Relaxed structures: Hg0.6875Zn0.3125Te/Zn0.125Cd0.875Se0.375Te0.625 on CdTe(001)

Each layer is strained to the substrate's lattice, and an alloy is one quasirandom cell.

A superlattice of the two layers (Cd20Hg18Se7Te41Zn10), relaxed in r2SCAN:
96
Lattice="9.232 0 0 0 9.232 0 0 0 36.6809" pbc="T T T"
Hg 0.048 4.572 0.646
Hg 0.007 0.048 0.824
Zn 4.617 0.031 0.835
Hg 4.579 4.565 0.766
Te 2.423 0.029 2.334
Te 6.817 0.046 2.315
Te 6.959 4.579 2.274
Te 2.281 4.599 2.365
Hg 6.889 6.904 3.845
Hg 2.356 2.307 4.012
Hg 6.887 2.339 3.992
Hg 2.363 6.937 3.951
Te 9.208 6.934 5.461
Te 9.23 2.309 5.56
Te 4.661 6.81 5.59
Te 4.627 2.419 5.683
Zn 4.642 4.648 7.135
Hg 9.185 4.661 7.137
Hg 4.651 9.196 7.128
Hg 9.181 9.198 7.119
Te 2.417 4.733 8.597
Te 6.802 4.622 8.702
Te 2.296 9.124 8.68
Te 6.926 0.001 8.787
Hg 2.349 2.339 10.124
Zn 6.892 2.332 10.123
Zn 2.341 6.905 10.111
Zn 6.894 6.905 10.118
Te 9.23 6.88 11.442
Te 9.12 2.353 11.546
Te 4.62 7.025 11.538
Te 4.734 2.221 11.651
Hg 4.665 4.668 13.107
Zn 4.642 9.203 13.077
Hg 9.205 9.198 13.065
Hg 9.167 4.66 13.195
Te 2.427 9.223 14.534
Te 6.801 9.189 14.607
Te 2.329 4.623 14.683
Te 6.887 4.64 14.824
Hg 2.405 2.259 16.217
Hg 2.402 6.97 16.242
Hg 6.808 2.215 16.296
Hg 6.814 7.002 16.397
Te 0.016 2.259 17.74
Te 0.032 6.974 17.803
Te 4.575 2.275 18.019
Te 4.559 6.939 18.068
Cd 0.002 4.594 19.287
Cd 0.094 0.026 19.431
Zn 4.588 4.587 19.398
Zn 4.521 0.012 19.459
Se 2.42 0.022 20.801
Te 6.826 0.019 20.819
Te 2.378 4.595 20.838
Te 6.832 4.595 20.808
Cd 2.342 7.039 22.287
Cd 2.342 2.194 22.362
Cd 6.905 6.923 22.4
Cd 6.897 2.306 22.469
Te 0.041 6.964 23.922
Te 0.036 2.271 24
Te 4.584 6.963 23.977
Te 4.581 2.274 24.062
Cd 0.106 4.65 25.531
Cd 4.509 4.654 25.553
Cd 0.002 9.199 25.65
Cd 4.612 9.196 25.672
Se 2.308 4.662 27.038
Te 6.922 4.656 27.025
Se 2.308 9.188 27.038
Se 6.921 9.181 27.037
Cd 2.359 2.309 28.331
Cd 6.872 2.208 28.445
Cd 2.344 6.926 28.485
Cd 6.885 7.012 28.597
Te 0.036 2.296 29.898
Se 0.035 6.941 29.85
Te 4.575 2.287 30.049
Se 4.576 6.944 30.002
Cd 0.003 4.731 31.328
Zn 4.592 4.754 31.268
Cd 0.139 9.123 31.35
Zn 4.519 9.094 31.323
Se 2.46 9.17 32.703
Te 6.823 9.17 32.662
Te 2.434 4.667 32.783
Te 6.786 4.668 32.756
Cd 2.403 2.18 34.172
Cd 6.85 2.262 34.246
Cd 2.402 7.046 34.321
Cd 6.854 6.964 34.394
Te 0.03 2.257 35.723
Te 0.03 6.977 35.844
Te 4.601 2.161 35.943
Te 4.604 7.052 36.059
